Relaxed surfaces of CuFe2O4 (P4122)

Miller indices refer to the conventional cell with roughly a = 5.8 Å, c = 8.7 Å. A slab's termination, or an adsorbate's site, needn't be the most stable one. Unless it was free, the lattice is the bulk crystal's, which may come from another functional.

A (001) slab with O added as an adsorbate (8 Cu, 16 Fe and 33 O atoms, net moment 8 μB), relaxed in r2SCAN with the first 29 atoms held:
57
Lattice="8.1611 0 0 0 8.1611 0 0 0 22.9065" pbc="T T F"
O 5.331 4.855 6.408
Fe 3.772 5.656 6.686
O 1.346 0.924 6.825
Cu 5.202 2.971 6.812
O 4.948 1.042 6.949
O 3.182 2.923 6.891
O 1.021 5.199 6.903
O 7.217 7.022 6.941
Cu 0.987 7.181 6.89
Fe 3.083 1.084 7.01
Fe 7.237 5.089 7.024
O 2.978 7.287 6.993
O 7.082 3.192 7.122
Fe 2.008 3.993 7.938
Fe 6.152 8.151 7.951
O 3.024 0.959 9.036
O 7.207 1.104 9.015
O 7.104 5.039 9.036
O 3.127 5.185 9.015
Cu 1.016 1.016 9.107
Fe 7.112 3.031 9.107
Cu 5.096 5.096 9.107
Fe 3.031 7.112 9.107
O 0.959 3.024 9.178
O 5.185 3.127 9.2
O 5.039 7.104 9.178
O 1.104 7.207 9.2
Fe 4.081 2.033 10.203
Fe 0 6.114 10.203
Fe 1.066 3.037 11.241
O 2.966 3.103 11.188
O 3.128 7.105 11.226
O 7.091 7.226 11.172
O 5.145 0.98 11.33
Cu 7.143 1.003 11.273
O 7.219 2.996 11.267
O 1.093 5.047 11.309
Cu 3.097 5.087 11.363
O 5.048 5.135 11.392
Fe 5.161 7.072 11.389
O 0.864 1.128 11.906
Fe 6.132 4.06 12.472
Fe 2.151 8.029 12.558
O 5.229 7.282 13.306
Fe 5.054 1.048 13.364
O 1.132 3.265 13.376
Fe 1.031 5.149 13.396
O 7.334 5.14 13.437
O 3.149 1.105 13.52
O 5.047 2.957 13.473
Cu 3.112 3.097 13.538
O 2.776 5.017 13.531
O 0.951 6.959 13.558
Cu 7.119 7.073 13.591
O 6.971 0.819 13.812
Fe 0.351 1.687 13.954
O 0.545 1.814 15.539

A (001) slab with OH added as an adsorbate (8 Cu, 16 Fe, 1 H and 33 O atoms, net moment 9 μB), relaxed in r2SCAN with the first 29 atoms held:
58
Lattice="8.1611 0 0 0 8.1611 0 0 0 22.9065" pbc="T T F"
O 5.331 4.855 6.408
Fe 3.772 5.656 6.686
O 1.346 0.924 6.825
Cu 5.202 2.971 6.812
O 4.948 1.042 6.949
O 3.182 2.923 6.891
O 1.021 5.199 6.903
O 7.217 7.022 6.941
Cu 0.987 7.181 6.89
Fe 3.083 1.084 7.01
Fe 7.237 5.089 7.024
O 2.978 7.287 6.993
O 7.082 3.192 7.122
Fe 2.008 3.993 7.938
Fe 6.152 8.151 7.951
O 3.024 0.959 9.036
O 7.207 1.104 9.015
O 7.104 5.039 9.036
O 3.127 5.185 9.015
Cu 1.016 1.016 9.107
Fe 7.112 3.031 9.107
Cu 5.096 5.096 9.107
Fe 3.031 7.112 9.107
O 0.959 3.024 9.178
O 5.185 3.127 9.2
O 5.039 7.104 9.178
O 1.104 7.207 9.2
Fe 4.081 2.033 10.203
Fe 0 6.114 10.203
Cu 7.135 0.997 11.234
O 7.221 2.991 11.249
Fe 1.075 3.056 11.228
O 2.966 3.099 11.178
O 7.09 7.226 11.17
O 5.148 0.975 11.324
O 1.099 5.05 11.305
O 3.106 7.129 11.26
Cu 3.097 5.1 11.378
O 5.048 5.129 11.389
Fe 5.143 7.063 11.394
O 0.795 1.149 12.001
Fe 6.143 4.057 12.472
Fe 2.126 8.056 12.64
Fe 5.09 1.024 13.347
O 1.199 3.246 13.35
O 5.252 7.25 13.298
Fe 1.065 5.128 13.404
O 7.361 5.109 13.431
O 3.207 1.093 13.532
O 5.084 2.938 13.476
Cu 3.153 3.068 13.538
O 2.819 4.99 13.535
O 0.973 6.917 13.604
Cu 7.147 7.032 13.6
Fe 0.202 1.799 13.824
O 6.976 0.747 13.942
O 0.246 2.263 15.526
H 7.746 1.768 16.024

A (001) slab (8 Cu, 16 Fe and 32 O atoms, net moment 8 μB), relaxed in r2SCAN with the first 29 atoms held:
56
Lattice="8.1611 0 0 0 8.1611 0 0 0 22.9065" pbc="T T F"
O 5.331 4.855 6.408
Fe 3.772 5.656 6.686
O 1.346 0.924 6.825
Cu 5.202 2.971 6.812
O 4.948 1.042 6.949
O 3.182 2.923 6.891
O 1.021 5.199 6.903
O 7.217 7.022 6.941
Cu 0.987 7.181 6.89
Fe 3.083 1.084 7.01
Fe 7.237 5.089 7.024
O 2.978 7.287 6.993
O 7.082 3.192 7.122
Fe 2.008 3.993 7.938
Fe 6.152 8.151 7.951
O 3.024 0.959 9.036
O 7.207 1.104 9.015
O 7.104 5.039 9.036
O 3.127 5.185 9.015
Cu 1.016 1.016 9.107
Fe 7.112 3.031 9.107
Cu 5.096 5.096 9.107
Fe 3.031 7.112 9.107
O 0.959 3.024 9.178
O 5.185 3.127 9.2
O 5.039 7.104 9.178
O 1.104 7.207 9.2
Fe 4.081 2.033 10.203
Fe 0 6.114 10.203
Cu 7.119 0.981 11.197
Fe 1.094 3.062 11.186
O 2.977 3.108 11.195
O 3.112 7.111 11.243
O 7.077 7.216 11.17
O 5.149 0.98 11.34
O 7.238 2.967 11.303
O 1.086 5.038 11.313
Cu 3.1 5.101 11.388
O 5.051 5.125 11.386
Fe 5.134 7.062 11.399
O 0.889 1.118 11.735
Fe 6.125 4.057 12.486
Fe 2.122 8.06 12.619
O 5.209 7.252 13.304
Fe 5.073 1.025 13.385
Fe 1.037 5.131 13.404
O 5.055 2.946 13.484
O 1.147 3.243 13.505
O 2.796 5.001 13.533
O 7.327 5.12 13.454
O 3.167 1.105 13.558
Fe 0.173 1.69 13.572
Cu 3.119 3.081 13.561
O 0.934 6.942 13.583
Cu 7.092 7.047 13.643
O 6.904 0.766 14.08
